Relaxed surfaces of LiNi4Zn8 (I4/mmm)

Miller indices refer to the conventional cell with roughly a = 8.4 Å, c = 5.1 Å. A slab's termination, or an adsorbate's site, needn't be the most stable one. Unless it was free, the lattice is the bulk crystal's, which may come from another functional.

A (100) slab (3 Li, 12 Ni and 24 Zn atoms), relaxed in r2SCAN with the first 13 atoms held:
39
Lattice="5.0542 0 0 0 8.3057 0 0 0 24.9819" pbc="T T F"
Zn 2.527 4.153 11.183
Zn 2.527 0 11.533
Ni 1.264 2.076 11.723
Ni 3.791 2.076 11.723
Ni 1.264 6.229 11.723
Ni 3.791 6.229 11.723
Zn 0 4.153 11.913
Zn 0 0 12.263
Zn 2.527 1.537 13.799
Zn 0 2.266 13.799
Li 2.527 4.153 13.799
Zn 0 6.039 13.799
Zn 2.527 6.769 13.799
Zn 0 0 7.082
Zn 0 4.153 7.395
Zn 2.527 4.153 7.52
Zn 2.527 0 7.55
Ni 1.235 2.057 7.666
Ni 3.819 2.057 7.666
Ni 1.235 6.248 7.666
Ni 3.819 6.248 7.666
Zn 2.527 1.885 9.64
Zn 2.527 6.421 9.64
Li 0 0 9.665
Zn 0 2.629 9.673
Zn 0 5.677 9.673
Zn 0 0 15.265
Zn 0 4.153 15.569
Ni 1.261 2.059 15.879
Ni 3.793 2.059 15.879
Ni 1.261 6.247 15.879
Ni 3.793 6.247 15.879
Zn 2.527 0 16.102
Zn 2.527 4.153 16.403
Li 0 0 17.856
Zn 2.527 2.008 17.944
Zn 0 2.808 17.886
Zn 0 5.497 17.886
Zn 2.527 6.298 17.944

A (101) slab (3 Li, 12 Ni and 24 Zn atoms), relaxed in r2SCAN with the first 13 atoms held:
39
Lattice="6.3936 0 0 0.9989 6.3151 0 0 0 25.8347" pbc="T T F"
Zn 2.697 0.283 11.348
Ni 4.895 1.451 11.348
Zn 0.7 2.619 11.348
Ni 2.198 4.609 11.348
Li 5.395 4.609 11.348
Zn 3.171 2.709 12.526
Zn 7.094 6.06 12.708
Ni 3.896 0.598 13.506
Zn 5.621 2.321 13.506
Ni 1.199 3.755 13.506
Zn 3.171 5.19 13.506
Zn 1.698 1.45 14.305
Zn 5.621 4.802 14.487
Ni 3.164 0.008 7.133
Zn 4.503 2.045 7.091
Ni 0.503 3.124 7.133
Zn 2.724 4.128 7.091
Li 7.208 6.158 7.15
Zn 5.151 4.4 8.093
Zn 1.722 1.471 8.327
Zn 4.196 0.537 9.214
Ni 5.892 2.295 9.176
Zn 1.186 4.06 9.214
Ni 3.187 5.461 9.176
Zn 3.691 3.153 9.989
Zn 0.258 0.22 10.19
Zn 5.116 0.893 15.618
Li 3.465 2.96 15.557
Zn 1.681 4.913 15.618
Ni 6.594 2.906 15.684
Ni 3.901 6.059 15.684
Zn 1.29 1.102 16.914
Zn 5.153 4.402 17.08
Ni 5.542 2.032 17.706
Ni 2.873 5.156 17.706
Zn 3.692 0.53 17.917
Zn 1.1 3.563 17.917
Zn 7.157 6.114 18.473
Zn 3.551 3.034 18.567

A (110) slab (2 Li, 8 Ni and 16 Zn atoms), relaxed in r2SCAN with the first 11 atoms held:
26
Lattice="5.0542 0 0 2.5271 5.873 0 0 0 24.4721" pbc="T T F"
Zn 2.527 1.334 10.235
Zn 5.054 4.539 10.235
Li 0 0 11.569
Ni 1.264 2.936 11.569
Ni 3.791 2.936 11.569
Zn 2.527 1.334 12.903
Zn 5.054 4.539 12.903
Zn 5.054 1.85 13.419
Zn 2.527 4.023 13.419
Ni 1.264 0 14.506
Ni 3.791 0 14.506
Zn 5.054 1.577 7.184
Zn 2.527 4.296 7.184
Zn 2.527 1.683 7.359
Zn 5.054 4.19 7.359
Ni 1.246 0 8.589
Ni 3.808 0 8.589
Zn 5.054 1.814 9.795
Zn 2.527 4.059 9.795
Zn 2.527 1.818 15.586
Zn 5.054 4.055 15.586
Zn 5.054 1.284 16.174
Zn 2.527 4.589 16.174
Ni 1.264 2.936 17.283
Ni 3.791 2.936 17.283
Li 2.527 0 17.529

A (111) slab (6 Li, 24 Ni and 48 Zn atoms), relaxed in r2SCAN with the first 26 atoms held:
78
Lattice="9.7226 0 0 -2.6274 9.3609 0 0 0 24.844" pbc="T T F"
Li 7.095 1.991 10.861
Zn 2.234 0.628 11.57
Zn 7.094 7.04 11.57
Zn 0.92 4.998 11.731
Zn 2.532 7.124 11.731
Ni 4.665 0.149 11.819
Ni 9.526 0.149 11.819
Ni 3.351 4.83 11.819
Ni 8.212 4.83 11.819
Zn 4.17 2.535 11.906
Zn 5.782 4.661 11.906
Zn -0.392 2.619 12.068
Zn 4.468 9.031 12.068
Li -0.393 7.668 12.776
Zn 2.233 3.356 13.485
Zn 4.468 6.304 13.485
Zn 5.782 1.313 13.646
Zn 7.393 3.44 13.646
Ni 3.351 1.145 13.734
Ni 8.212 1.145 13.734
Ni 2.037 5.825 13.734
Ni 6.898 5.825 13.734
Zn 0.92 0.976 13.822
Zn 6.404 8.211 13.822
Zn -0.393 5.346 13.983
Zn 1.842 8.295 13.983
Li 9.449 0.208 7.219
Zn -0.005 5.071 7.748
Zn 2.212 7.995 7.748
Zn 3.516 2.895 7.896
Zn 5.258 5.193 7.896
Zn 6.779 0.58 8.02
Zn 8.369 2.677 8.02
Zn 2.261 0.61 8.11
Ni 1.12 2.804 8.102
Zn 7.119 7.019 8.11
Ni -0.134 7.471 8.069
Ni 4.698 7.525 8.102
Ni 5.984 2.834 8.184
Li 2.278 5.643 8.936
Zn 4.826 1.326 9.675
Zn 7.123 4.356 9.675
Zn 0.311 1.427 9.839
Ni -1.511 8.514 9.822
Zn 5.805 8.676 9.839
Ni -0.187 3.822 9.871
Ni 4.661 3.837 9.865
Ni 3.365 8.508 9.871
Zn -0.694 6.219 10.018
Zn 0.92 8.348 10.018
Zn 2.244 3.344 10.204
Zn 4.482 6.297 10.204
Li 4.487 3.968 14.589
Zn -0.473 2.18 15.619
Zn -1.709 6.932 15.56
Zn -0.041 9.133 15.56
Zn 4.869 9.227 15.619
Ni 2.001 2.157 15.691
Ni 6.822 2.199 15.705
Zn 1.49 4.517 15.714
Zn 3.149 6.706 15.714
Ni 0.719 6.824 15.705
Ni 5.56 6.851 15.691
Zn 4.389 1.69 15.853
Zn 6.654 4.678 15.853
Ni 5.491 3.207 17.362
Ni 0.617 3.121 17.483
Zn 3.112 3.331 17.54
Zn 4.729 5.465 17.54
Ni -0.623 7.841 17.464
Ni 4.257 7.923 17.483
Zn 1.29 0.774 17.582
Zn 6.044 0.798 17.645
Zn 7.961 3.326 17.645
Zn -0.143 5.425 17.561
Zn 6.698 7.91 17.582
Zn 1.833 8.033 17.561
Li 8.555 0.885 18.69
